Relaxed structures from a DFT study of gaseous C2F3I; name: trifluoroiodoethylene

They can include metastable forms and fragments. An ion may have rearranged or come apart. Learned potentials proposed many of the starting structures.

The neutral form of the molecule with SMILES FC(F)=C(F)I (2 C, 3 F and 1 I atoms, singlet), relaxed in ωB97X-D3(BJ):
6
pbc="F F F"
F -1.003 -1.491 0.523
C -0.644 -0.329 0.021
F -1.659 0.304 -0.524
C 0.592 0.144 0.061
F 1.555 -0.581 0.641
I 1.158 1.954 -0.723

The cation of the molecule with SMILES FC(F)=C(F)I (2 C, 3 F and 1 I atoms, charge +1, doublet), relaxed in ωB97X-D3(BJ):
6
pbc="F F F"
F -1.832 0.05 -0.085
C -0.654 -0.309 0.224
F -0.569 -1.309 1.005
C 0.476 0.361 -0.269
F 0.237 1.365 -1.055
I 2.343 -0.158 0.18

The anion of the molecule with SMILES FC(F)=C(F)I (2 C, 3 F and 1 I atoms, charge -1, doublet), relaxed in ωB97X-D3(BJ):
6
pbc="F F F"
F -1.111 -1.605 0.493
C -0.683 -0.393 0.063
F -1.744 0.303 -0.364
C 0.556 0.056 0.055
F 1.509 -0.793 0.531
I 1.473 2.432 -0.778

The neutral form of the molecule with SMILES F[C]=C(F)I (2 C, 2 F and 1 I atoms, doublet), relaxed in ωB97X-D3(BJ):
5
pbc="F F F"
F 1.823 -0.68 -0.092
C 0.986 0.309 0.004
C -0.324 0.318 0.031
F -1.014 1.456 0.135
I -1.472 -1.403 -0.078

The cation of the molecule with SMILES F[C]=C(F)I (2 C, 2 F and 1 I atoms, charge +1, singlet), relaxed in ωB97X-D3(BJ):
5
pbc="F F F"
F 1.817 -0.635 -0.093
C 0.607 -0.269 -0.034
C -0.337 0.571 0.044
F -0.842 1.729 0.129
I -1.245 -1.397 -0.046

The anion of the molecule with SMILES F[C]=C(F)I (2 C, 2 F and 1 I atoms, charge -1, singlet), relaxed in ωB97X-D3(BJ):
5
pbc="F F F"
F 1.695 -0.774 -0.069
C 1.062 0.472 0.007
C -0.259 0.351 0.023
F -1.112 1.413 0.093
I -1.385 -1.462 -0.054

The neutral form of the molecule with SMILES FC(F)=[C]I (2 C, 2 F and 1 I atoms, doublet), relaxed in ωB97X-D3(BJ):
5
pbc="F F F"
F -0.701 0.495 -1.255
C -0.567 -0.076 -0.065
F -1.741 -0.509 0.359
C 0.549 -0.2 0.602
I 2.459 0.29 0.36

The cation of the molecule with SMILES FC(F)=[C]I (2 C, 2 F and 1 I atoms, charge +1, singlet), relaxed in ωB97X-D3(BJ):
5
pbc="F F F"
F -0.916 0.184 -1.43
C -0.599 -0.006 -0.197
F -1.583 -0.209 0.608
C 0.655 0.005 0.216
I 2.442 0.026 0.804

The anion of the molecule with SMILES FC(F)=[C]I (2 C, 2 F and 1 I atoms, charge -1, singlet), relaxed in ωB97X-D3(BJ):
5
pbc="F F F"
F -0.556 0.501 -1.211
C -0.498 -0.018 0.052
F -1.808 -0.159 0.417
C 0.493 -0.355 0.856
I 2.369 0.031 -0.113
